Relaxed surfaces of Os5Au3Ta24 (Im-3)

Miller indices refer to the conventional cell with roughly a = 10.3 Å. A slab's termination, or an adsorbate's site, needn't be the most stable one. Unless it was free, the lattice is the bulk crystal's, which may come from another functional.

A (100) slab with Au11OsTa8 beyond the crystal's formula (Au17Os11Ta56), relaxed in r2SCAN:
84
Lattice="10.3278 0 0 0 10.3278 0 0 0 27.8485" pbc="T T F"
Au 0 2.572 7.485
Au 5.164 2.682 7.47
Au 5.164 7.646 7.47
Au 0 7.756 7.485
Au 0 0 8.806
Au 5.164 0 8.816
Au 0 5.164 8.784
Ta 2.591 1.298 8.872
Ta 7.737 1.298 8.872
Ta 2.63 3.89 8.852
Ta 7.698 3.89 8.852
Os 5.164 5.164 8.941
Ta 2.63 6.438 8.852
Ta 7.698 6.438 8.852
Ta 2.591 9.03 8.872
Ta 7.737 9.03 8.872
Ta 0 2.591 10.042
Ta 5.164 2.651 10.024
Ta 0 7.737 10.042
Ta 5.164 7.677 10.024
Os 2.583 2.584 11.345
Os 7.745 2.584 11.345
Ta 1.318 5.164 11.34
Ta 3.863 5.164 11.348
Ta 6.465 5.164 11.348
Ta 9.009 5.164 11.34
Os 2.583 7.744 11.345
Os 7.745 7.744 11.345
Ta 1.303 0 11.385
Ta 3.846 0 11.353
Ta 6.482 0 11.353
Ta 9.025 0 11.385
Ta 0 2.542 12.646
Ta 5.164 2.581 12.632
Ta 5.164 7.747 12.632
Ta 0 7.786 12.646
Os 0 0 13.924
Au 5.164 0 13.924
Ta 2.539 1.299 13.924
Ta 7.789 1.299 13.924
Ta 2.577 3.853 13.924
Ta 7.751 3.853 13.924
Au 0 5.164 13.924
Au 5.164 5.164 13.924
Ta 2.577 6.474 13.924
Ta 7.751 6.474 13.924
Ta 2.539 9.029 13.924
Ta 7.789 9.029 13.924
Ta 0 2.542 15.203
Ta 5.164 2.581 15.217
Ta 5.164 7.747 15.217
Ta 0 7.786 15.203
Ta 1.303 0 16.464
Ta 3.846 0 16.495
Ta 6.482 0 16.495
Ta 9.025 0 16.464
Os 2.583 2.584 16.504
Os 7.745 2.584 16.504
Ta 1.318 5.164 16.509
Ta 3.863 5.164 16.501
Ta 6.465 5.164 16.501
Ta 9.009 5.164 16.509
Os 2.583 7.744 16.504
Os 7.745 7.744 16.504
Ta 0 2.591 17.807
Ta 5.164 2.651 17.824
Ta 0 7.737 17.807
Ta 5.164 7.677 17.824
Os 5.164 5.164 18.907
Au 0 0 19.043
Au 5.164 0 19.033
Ta 2.591 1.298 18.977
Ta 7.737 1.298 18.977
Ta 2.63 3.89 18.996
Ta 7.698 3.89 18.996
Ta 2.63 6.438 18.996
Ta 7.698 6.438 18.996
Ta 2.591 9.03 18.977
Ta 7.737 9.03 18.977
Au 0 5.164 19.064
Au 0 2.572 20.363
Au 5.164 2.682 20.379
Au 5.164 7.646 20.379
Au 0 7.756 20.363

A (100) slab with Au9OsTa10 beyond the crystal's formula (Au15Os11Ta58), relaxed in r2SCAN:
84
Lattice="10.3278 0 0 0 10.3278 0 0 0 27.8485" pbc="T T F"
Au 0 2.572 7.47
Au 5.164 2.647 7.472
Au 0 7.759 7.503
Ta 5.164 7.411 7.579
Au 5.164 10.228 8.75
Au 0 0.017 8.808
Ta 2.654 3.877 8.843
Ta 7.674 3.877 8.843
Au 0 5.158 8.772
Os 5.164 5.196 8.811
Ta 2.62 6.456 8.849
Ta 7.708 6.456 8.849
Ta 2.626 1.274 8.89
Ta 7.702 1.274 8.89
Ta 2.567 9.004 8.87
Ta 7.761 9.004 8.87
Ta 0 2.597 10.019
Ta 5.164 2.607 10.016
Ta 0 7.732 10.059
Ta 5.164 7.717 10.079
Ta 3.848 0.02 11.35
Ta 6.48 0.02 11.35
Ta 3.865 5.142 11.329
Ta 6.463 5.142 11.329
Ta 1.32 5.164 11.327
Ta 9.008 5.164 11.327
Ta 1.302 0.002 11.389
Ta 9.026 0.002 11.389
Os 2.577 2.578 11.35
Os 7.751 2.578 11.35
Os 2.59 7.745 11.352
Os 7.738 7.745 11.352
Ta 0 2.545 12.639
Ta 5.164 2.583 12.601
Ta 5.164 7.755 12.636
Ta 0 7.783 12.652
Os 0 0 13.924
Au 5.164 0 13.924
Ta 2.538 1.3 13.923
Ta 7.79 1.3 13.923
Ta 2.58 3.854 13.924
Ta 7.748 3.854 13.924
Au 0 5.164 13.924
Au 5.164 5.164 13.924
Ta 2.58 6.473 13.924
Ta 7.748 6.473 13.924
Ta 2.538 9.028 13.925
Ta 7.79 9.028 13.925
Ta 0 2.545 15.196
Ta 5.164 2.572 15.213
Ta 5.164 7.744 15.247
Ta 0 7.783 15.209
Os 2.59 2.582 16.497
Os 7.738 2.582 16.497
Ta 1.32 5.164 16.522
Ta 3.865 5.186 16.52
Ta 6.463 5.186 16.52
Ta 9.008 5.164 16.522
Os 2.577 7.749 16.498
Os 7.751 7.749 16.498
Ta 1.302 10.326 16.459
Ta 3.848 10.308 16.499
Ta 6.48 10.308 16.499
Ta 9.026 10.326 16.459
Ta 0 2.596 17.789
Ta 5.164 2.611 17.769
Ta 0 7.731 17.829
Ta 5.164 7.721 17.832
Ta 2.567 1.324 18.979
Ta 7.761 1.324 18.979
Ta 2.62 3.872 18.999
Ta 7.708 3.872 18.999
Os 5.164 5.131 19.037
Ta 2.654 6.45 19.005
Ta 7.674 6.45 19.005
Ta 2.626 9.054 18.959
Ta 7.702 9.054 18.959
Au 0 10.311 19.04
Au 5.164 0.1 19.099
Au 0 5.17 19.077
Au 0 2.568 20.345
Ta 5.164 2.917 20.269
Au 5.164 7.681 20.377
Au 0 7.756 20.379

A (100) slab with Au7OsTa12 beyond the crystal's formula (Au13Os11Ta60), relaxed in r2SCAN:
84
Lattice="10.3278 0 0 0 10.3278 0 0 0 27.8485" pbc="T T F"
Au 0 2.574 7.488
Ta 5.164 2.898 7.54
Ta 5.164 7.429 7.54
Au 0 7.754 7.488
Au 5.164 0 8.681
Os 5.164 5.164 8.733
Au 0 0 8.803
Ta 2.634 3.861 8.844
Ta 7.694 3.861 8.844
Au 0 5.164 8.765
Ta 2.634 6.467 8.844
Ta 7.694 6.467 8.844
Ta 2.605 1.306 8.876
Ta 7.722 1.306 8.876
Ta 2.605 9.022 8.876
Ta 7.722 9.022 8.876
Ta 0 2.591 10.036
Ta 5.164 2.594 10.04
Ta 0 7.737 10.036
Ta 5.164 7.733 10.04
Ta 3.848 0 11.346
Ta 6.48 0 11.346
Ta 1.316 5.164 11.316
Ta 3.861 5.164 11.323
Ta 6.466 5.164 11.323
Ta 9.012 5.164 11.316
Ta 1.3 0 11.388
Ta 9.028 0 11.388
Os 2.582 2.58 11.357
Os 7.746 2.58 11.357
Os 2.582 7.748 11.357
Os 7.746 7.748 11.357
Ta 0 2.546 12.645
Ta 5.164 2.574 12.601
Ta 0 7.782 12.645
Ta 5.164 7.754 12.601
Os 0 0 13.924
Au 5.164 0 13.924
Ta 2.54 1.3 13.924
Ta 7.788 1.3 13.924
Ta 2.586 3.853 13.924
Ta 7.741 3.853 13.924
Au 0 5.164 13.924
Au 5.164 5.164 13.924
Ta 2.586 6.475 13.924
Ta 7.741 6.475 13.924
Ta 2.54 9.028 13.924
Ta 7.788 9.028 13.924
Ta 0 2.546 15.204
Ta 5.164 2.574 15.247
Ta 0 7.782 15.204
Ta 5.164 7.754 15.247
Ta 1.3 0 16.46
Ta 3.848 0 16.503
Ta 6.48 0 16.503
Ta 9.028 0 16.46
Os 2.582 2.58 16.492
Os 7.746 2.58 16.492
Ta 1.316 5.164 16.532
Ta 3.861 5.164 16.526
Ta 6.466 5.164 16.526
Ta 9.012 5.164 16.532
Os 2.582 7.748 16.492
Os 7.746 7.748 16.492
Ta 0 2.591 17.813
Ta 5.164 2.594 17.808
Ta 0 7.737 17.813
Ta 5.164 7.733 17.808
Au 0 0 19.046
Ta 2.605 1.306 18.972
Ta 7.722 1.306 18.972
Ta 2.634 3.861 19.005
Ta 7.694 3.861 19.005
Ta 2.634 6.467 19.005
Ta 7.694 6.467 19.005
Ta 2.605 9.022 18.972
Ta 7.722 9.022 18.972
Au 0 5.164 19.084
Os 5.164 5.164 19.115
Au 5.164 0 19.167
Ta 5.164 2.898 20.308
Ta 5.164 7.429 20.308
Au 0 2.574 20.36
Au 0 7.754 20.36

A (100) slab with Au22Os6Ta16 beyond the crystal's formula (Au25Os11Ta40), relaxed in r2SCAN:
76
Lattice="10.3278 0 0 0 10.3278 0 0 0 25.2278" pbc="T T F"
Au 0 0 7.543
Au 5.164 0 7.517
Au 0 5.164 7.507
Au 2.569 1.285 7.726
Au 7.759 1.285 7.726
Au 2.628 3.883 7.671
Au 7.699 3.883 7.671
Au 2.628 6.445 7.671
Au 7.699 6.445 7.671
Au 2.569 9.043 7.726
Au 7.759 9.043 7.726
Os 5.164 5.164 7.753
Ta 5.164 2.685 8.618
Ta 5.164 7.643 8.618
Ta 0 2.58 8.692
Ta 0 7.747 8.692
Ta 3.873 0 10.033
Ta 6.455 0 10.033
Ta 1.29 5.164 10.035
Ta 3.889 5.164 10.027
Ta 6.439 5.164 10.027
Ta 9.037 5.164 10.035
Ta 1.292 0 10.122
Ta 9.036 0 10.122
Os 2.583 2.608 10.17
Os 7.744 2.608 10.17
Os 2.583 7.72 10.17
Os 7.744 7.72 10.17
Ta 0 2.538 11.299
Ta 5.164 2.566 11.258
Ta 0 7.79 11.299
Ta 5.164 7.761 11.258
Os 0 0 12.614
Au 5.164 0 12.614
Ta 2.553 1.303 12.614
Ta 7.775 1.303 12.614
Ta 2.578 3.85 12.614
Ta 7.749 3.85 12.614
Au 0 5.164 12.614
Au 5.164 5.164 12.614
Ta 2.578 6.478 12.614
Ta 7.749 6.478 12.614
Ta 2.553 9.025 12.614
Ta 7.775 9.025 12.614
Ta 0 2.538 13.929
Ta 0 7.79 13.929
Ta 5.164 2.566 13.97
Ta 5.164 7.761 13.97
Ta 1.292 0 15.106
Ta 9.036 0 15.106
Os 2.583 2.608 15.058
Os 7.744 2.608 15.058
Os 2.583 7.72 15.058
Os 7.744 7.72 15.058
Ta 3.873 0 15.195
Ta 6.455 0 15.195
Ta 1.29 5.164 15.193
Ta 3.889 5.164 15.201
Ta 6.439 5.164 15.201
Ta 9.037 5.164 15.193
Ta 0 2.58 16.535
Ta 0 7.747 16.535
Ta 5.164 2.685 16.609
Ta 5.164 7.643 16.609
Au 2.569 1.285 17.502
Au 7.759 1.285 17.502
Os 5.164 5.164 17.474
Au 2.569 9.043 17.502
Au 7.759 9.043 17.502
Au 2.628 3.883 17.556
Au 7.699 3.883 17.556
Au 2.628 6.445 17.556
Au 7.699 6.445 17.556
Au 0 0 17.685
Au 5.164 0 17.71
Au 0 5.164 17.721

A (100) slab with Au11OsTa32 beyond the crystal's formula (Au14Os6Ta56), relaxed in r2SCAN:
76
Lattice="10.3278 0 0 0 10.3278 0 0 0 25.3141" pbc="T T F"
Au 2.582 2.591 7.536
Au 7.746 2.591 7.536
Au 2.582 7.737 7.536
Au 7.746 7.737 7.536
Ta 3.891 0 7.647
Ta 6.436 0 7.647
Ta 1.266 5.164 7.614
Ta 9.062 5.164 7.614
Ta 1.292 0 7.668
Ta 9.036 0 7.668
Ta 3.865 5.164 7.702
Ta 6.463 5.164 7.702
Ta 0 2.538 8.612
Ta 5.164 2.609 8.619
Ta 5.164 7.718 8.619
Ta 0 7.79 8.612
Au 5.164 0 10.148
Ta 2.574 1.288 10.125
Ta 7.754 1.288 10.125
Ta 2.622 3.879 10.13
Ta 7.706 3.879 10.13
Au 0 5.164 10.118
Os 5.164 5.164 10.103
Ta 2.622 6.449 10.13
Ta 7.706 6.449 10.13
Ta 2.574 9.039 10.125
Ta 7.754 9.039 10.125
Au 0 0 10.183
Ta 0 2.583 11.378
Ta 5.164 2.637 11.35
Ta 0 7.745 11.378
Ta 5.164 7.691 11.35
Ta 1.313 5.164 12.645
Ta 3.864 5.164 12.603
Ta 6.464 5.164 12.603
Ta 9.015 5.164 12.645
Ta 1.3 0 12.711
Ta 3.851 0 12.669
Ta 6.477 0 12.669
Ta 9.028 0 12.711
Os 2.582 2.582 12.657
Os 7.746 2.582 12.657
Os 2.582 7.746 12.657
Os 7.746 7.746 12.657
Ta 5.164 2.581 13.936
Ta 5.164 7.747 13.936
Ta 0 2.527 13.964
Ta 0 7.801 13.964
Au 5.164 5.164 15.131
Os 0 0 15.211
Au 5.164 0 15.196
Ta 2.542 1.285 15.184
Ta 7.785 1.285 15.184
Ta 2.59 3.876 15.189
Ta 7.738 3.876 15.189
Au 0 5.164 15.166
Ta 2.59 6.452 15.189
Ta 7.738 6.452 15.189
Ta 2.542 9.043 15.184
Ta 7.785 9.043 15.184
Ta 0 2.555 16.695
Ta 5.164 2.626 16.702
Ta 5.164 7.702 16.702
Ta 0 7.773 16.695
Ta 1.299 0 17.612
Ta 9.028 0 17.612
Ta 3.872 5.164 17.646
Ta 6.456 5.164 17.646
Ta 3.898 0 17.7
Ta 6.43 0 17.7
Ta 1.272 5.164 17.668
Ta 9.055 5.164 17.668
Au 2.582 2.573 17.778
Au 7.746 2.573 17.778
Au 2.582 7.754 17.778
Au 7.746 7.754 17.778

A (100) slab with Au8Os4Ta32 beyond the crystal's formula (Au11Os9Ta56), relaxed in r2SCAN:
76
Lattice="10.3278 0 0 0 10.3278 0 0 0 25.2278" pbc="T T F"
Au 5.164 0 7.523
Au 0 5.164 7.511
Au 5.164 5.164 7.517
Au 0 0 7.56
Ta 2.582 3.869 7.634
Ta 7.745 3.869 7.634
Ta 2.582 6.459 7.634
Ta 7.745 6.459 7.634
Ta 2.583 1.298 7.661
Ta 7.745 1.298 7.661
Ta 2.583 9.03 7.661
Ta 7.745 9.03 7.661
Ta 0 2.594 8.614
Ta 5.164 2.585 8.609
Ta 0 7.734 8.614
Ta 5.164 7.743 8.609
Ta 1.308 0 10.121
Ta 3.844 0 10.066
Ta 6.484 0 10.066
Ta 9.02 0 10.121
Os 2.585 2.581 10.065
Os 7.743 2.581 10.065
Ta 1.321 5.164 10.06
Ta 3.845 5.164 10.058
Ta 6.483 5.164 10.058
Ta 9.006 5.164 10.06
Os 2.585 7.747 10.065
Os 7.743 7.747 10.065
Ta 0 2.545 11.307
Ta 5.164 2.581 11.291
Ta 5.164 7.747 11.291
Ta 0 7.783 11.307
Os 0 0 12.614
Au 5.164 0 12.614
Ta 2.547 1.304 12.614
Ta 7.781 1.304 12.614
Ta 2.578 3.856 12.614
Ta 7.75 3.856 12.614
Au 0 5.164 12.614
Au 5.164 5.164 12.614
Ta 2.578 6.472 12.614
Ta 7.75 6.472 12.614
Ta 2.547 9.024 12.614
Ta 7.781 9.024 12.614
Ta 0 2.545 13.921
Ta 5.164 2.581 13.937
Ta 5.164 7.747 13.937
Ta 0 7.783 13.921
Ta 1.308 0 15.106
Ta 9.02 0 15.106
Ta 3.844 0 15.161
Ta 6.484 0 15.161
Os 2.585 2.581 15.163
Os 7.743 2.581 15.163
Ta 1.321 5.164 15.168
Ta 3.845 5.164 15.17
Ta 6.483 5.164 15.17
Ta 9.006 5.164 15.168
Os 2.585 7.747 15.163
Os 7.743 7.747 15.163
Ta 0 2.594 16.614
Ta 5.164 2.585 16.619
Ta 0 7.734 16.614
Ta 5.164 7.743 16.619
Ta 2.583 1.298 17.567
Ta 7.745 1.298 17.567
Ta 2.582 3.869 17.594
Ta 7.745 3.869 17.594
Ta 2.582 6.459 17.594
Ta 7.745 6.459 17.594
Ta 2.583 9.03 17.567
Ta 7.745 9.03 17.567
Au 0 0 17.668
Au 5.164 0 17.705
Au 0 5.164 17.716
Au 5.164 5.164 17.711

A (100) slab with Au6Os4Ta34 beyond the crystal's formula (Au9Os9Ta58), relaxed in r2SCAN:
76
Lattice="10.3278 0 0 0 10.3278 0 0 0 25.2278" pbc="T T F"
Ta 5.164 5.164 7.341
Au 0 5.164 7.501
Au 0 0 7.555
Au 5.164 0 7.567
Ta 2.581 3.861 7.637
Ta 7.747 3.861 7.637
Ta 2.581 6.466 7.637
Ta 7.747 6.466 7.637
Ta 2.572 1.275 7.652
Ta 7.755 1.275 7.652
Ta 2.572 9.052 7.652
Ta 7.755 9.052 7.652
Ta 0 2.6 8.624
Ta 5.164 2.68 8.616
Ta 5.164 7.648 8.616
Ta 0 7.728 8.624
Ta 3.871 5.164 10.001
Ta 6.457 5.164 10.001
Ta 1.305 0 10.12
Ta 3.843 0 10.074
Ta 6.485 0 10.074
Ta 9.023 0 10.12
Os 2.589 2.582 10.067
Os 7.739 2.582 10.067
Ta 1.318 5.164 10.057
Ta 9.009 5.164 10.057
Os 2.589 7.746 10.067
Os 7.739 7.746 10.067
Ta 0 2.546 11.307
Ta 5.164 2.576 11.289
Ta 0 7.782 11.307
Ta 5.164 7.752 11.289
Os 0 0 12.614
Au 5.164 0 12.614
Ta 2.542 1.305 12.614
Ta 7.786 1.305 12.614
Ta 2.581 3.856 12.614
Ta 7.747 3.856 12.614
Au 0 5.164 12.614
Au 5.164 5.164 12.614
Ta 2.581 6.472 12.614
Ta 7.747 6.472 12.614
Ta 2.542 9.023 12.614
Ta 7.786 9.023 12.614
Ta 0 2.546 13.92
Ta 5.164 2.576 13.939
Ta 0 7.782 13.92
Ta 5.164 7.752 13.939
Ta 1.305 0 15.107
Ta 9.023 0 15.107
Ta 3.843 0 15.154
Ta 6.485 0 15.154
Os 2.589 2.582 15.161
Os 7.739 2.582 15.161
Ta 1.318 5.164 15.171
Ta 3.871 5.164 15.227
Ta 6.457 5.164 15.227
Ta 9.009 5.164 15.171
Os 2.589 7.746 15.161
Os 7.739 7.746 15.161
Ta 0 2.6 16.603
Ta 5.164 2.68 16.612
Ta 5.164 7.648 16.612
Ta 0 7.728 16.603
Ta 2.572 1.275 17.576
Ta 7.755 1.275 17.576
Ta 2.581 3.861 17.591
Ta 7.747 3.861 17.591
Ta 2.581 6.466 17.591
Ta 7.747 6.466 17.591
Ta 2.572 9.052 17.576
Ta 7.755 9.052 17.576
Au 0 0 17.672
Au 5.164 0 17.661
Au 0 5.164 17.727
Ta 5.164 5.164 17.886
